Relaxed crystal structures

LuMn6AlGe5 (P6mm), relaxed in r2SCAN:
{"group": "P6mm", "cell": {"a": 5.176, "c": 8.149}, "sites": [["Lu", "1a", 0, 0, 0], ["Mn", "3c", 0.5, 0, 0.2324], ["Mn", "3c", 0.5, 0, 0.7332], ["Al", "1a", 0, 0, 0.3469], ["Ge", "1a", 0, 0, 0.6598], ["Ge", "2b", "1/3", "2/3", 0.4759], ["Ge", "2b", "1/3", "2/3", 0.9857]]}

MnFeCo2 (P4/mmm), relaxed in OFR2:
{"group": "P4/mmm", "cell": {"a": 3.995, "c": 2.82}, "sites": [["Mn", "1a", 0, 0, 0], ["Fe", "1c", 0.5, 0.5, 0], ["Co", "2e", 0, 0.5, 0.5]]}

LuMn6AlGe5 (P-6m2), relaxed in r2SCAN:
{"group": "P-6m2", "cell": {"a": 5.236, "c": 8.229}, "sites": [["Lu", "1a", 0, 0, 0], ["Mn", "6n", 0.5008, 0.4992, 0.2524], ["Al", "1c", "1/3", "2/3", 0], ["Ge", "1e", "2/3", "1/3", 0], ["Ge", "1d", "1/3", "2/3", 0.5], ["Ge", "1f", "2/3", "1/3", 0.5], ["Ge", "2g", 0, 0, 0.3444]]}
